Relaxed surfaces of BaCu9Al4 (R-3m)

Miller indices refer to the conventional cell with roughly a = 4.2 Å, c = 42.9 Å. A slab's termination, or an adsorbate's site, needn't be the most stable one. Unless it was free, the lattice is the bulk crystal's, which may come from another functional.

A (0001) slab with Ba beyond the crystal's formula (Al4Ba2Cu9), relaxed in r2SCAN:
15
Lattice="4.1272 0 0 -2.0636 3.5743 0 0 0 30.1649" pbc="T T F"
Ba 0 0 8.099
Cu 2.064 1.191 10.212
Al 0 2.383 10.855
Cu 0 0 11.628
Cu 2.064 1.191 12.632
Cu 0 2.383 13.409
Al 0 0 14.142
Cu 2.064 1.191 15.082
Al 0 2.383 16.023
Cu 0 0 16.756
Cu 2.064 1.191 17.532
Cu 0 2.383 18.537
Al 0 0 19.31
Cu 2.064 1.191 19.953
Ba 0 2.383 22.066

A (0001) slab with Al4Ba3Cu7 beyond the crystal's formula (Al16Ba6Cu34), relaxed in r2SCAN:
56
Lattice="4.1272 0 0 0 7.1485 0 0 0 44.5297" pbc="T T F"
Ba 2.064 5.094 8.106
Ba 0 1.564 8.332
Cu 0 6.081 10.344
Al 2.064 0.249 10.71
Al 0 3.647 11.065
Cu 2.064 5.011 11.44
Cu 0 1.09 11.886
Cu 2.064 2.489 12.06
Cu 0 5.714 12.79
Cu 2.064 7.135 13.177
Cu 0 3.123 13.562
Al 2.064 4.545 13.868
Al 0 0.655 14.382
Cu 2.064 2.085 14.704
Cu 0 5.301 15.238
Al 2.064 6.685 15.809
Al 0 2.809 16.149
Cu 2.064 4.204 16.42
Cu 0 0.275 17.035
Cu 2.064 1.728 17.24
Cu 0 4.938 17.668
Cu 2.064 6.267 18.293
Cu 0 2.391 18.687
Al 2.064 3.78 19.017
Al 0 7.081 19.554
Cu 2.064 1.283 19.653
Cu 0 4.715 20.044
Ba 0 2.386 22.192
Ba 2.064 5.954 22.338
Cu 2.064 3.625 24.485
Cu 0 7.057 24.877
Al 2.064 1.259 24.976
Al 0 4.56 25.512
Cu 2.064 5.948 25.843
Cu 0 2.073 26.236
Cu 2.064 3.402 26.862
Cu 0 6.612 27.29
Cu 2.064 0.916 27.495
Cu 0 4.136 28.11
Al 2.064 5.531 28.38
Al 0 1.655 28.72
Cu 2.064 3.039 29.291
Cu 0 6.255 29.826
Al 2.064 0.536 30.148
Al 0 3.795 30.662
Cu 2.064 5.217 30.968
Cu 0 1.205 31.353
Cu 2.064 2.626 31.74
Cu 0 5.85 32.47
Cu 2.064 0.101 32.644
Cu 0 3.329 33.09
Al 2.064 4.693 33.465
Al 0 0.942 33.82
Cu 2.064 2.259 34.186
Ba 2.064 6.776 36.198
Ba 0 3.246 36.423

A (0001) slab with Al2Ba3Cu5 beyond the crystal's formula (Al14Ba6Cu32), relaxed in r2SCAN:
52
Lattice="4.1272 0 0 0 7.1485 0 0 0 44.5297" pbc="T T F"
Ba 0 6.607 8.556
Ba 2.064 3.102 9.565
Al 2.064 0.053 11.128
Cu 0 1.433 11.416
Cu 2.064 4.848 11.964
Cu 0 6.128 12.246
Cu 2.064 2.18 12.724
Cu 0 3.63 12.855
Cu 2.064 6.816 13.674
Al 0 1.1 13.864
Al 2.064 4.24 14.3
Cu 0 5.672 14.733
Cu 2.064 1.793 15.256
Al 0 3.183 15.752
Al 2.064 6.406 16.188
Cu 0 0.686 16.404
Cu 2.064 3.869 17.004
Cu 0 5.321 17.25
Cu 2.064 1.374 17.692
Cu 0 2.714 18.238
Cu 2.064 5.954 18.709
Al 0 0.215 18.997
Al 2.064 3.484 19.528
Cu 0 4.846 19.655
Cu 2.064 1.107 20.064
Ba 2.064 5.949 22.222
Ba 0 2.391 22.308
Cu 0 0.085 24.466
Cu 2.064 3.494 24.875
Al 0 4.856 25.002
Al 2.064 0.976 25.533
Cu 0 2.385 25.821
Cu 2.064 5.625 26.291
Cu 0 6.966 26.838
Cu 2.064 3.019 27.279
Cu 0 4.471 27.525
Cu 2.064 0.505 28.126
Al 0 1.934 28.342
Al 2.064 5.157 28.777
Cu 0 6.547 29.274
Cu 2.064 2.668 29.797
Al 0 4.1 30.23
Al 2.064 0.091 30.666
Cu 0 1.524 30.856
Cu 2.064 4.71 31.675
Cu 0 6.16 31.806
Cu 2.064 2.212 32.284
Cu 0 3.492 32.566
Cu 2.064 6.907 33.114
Al 0 1.138 33.402
Ba 0 5.238 34.965
Ba 2.064 1.733 35.974
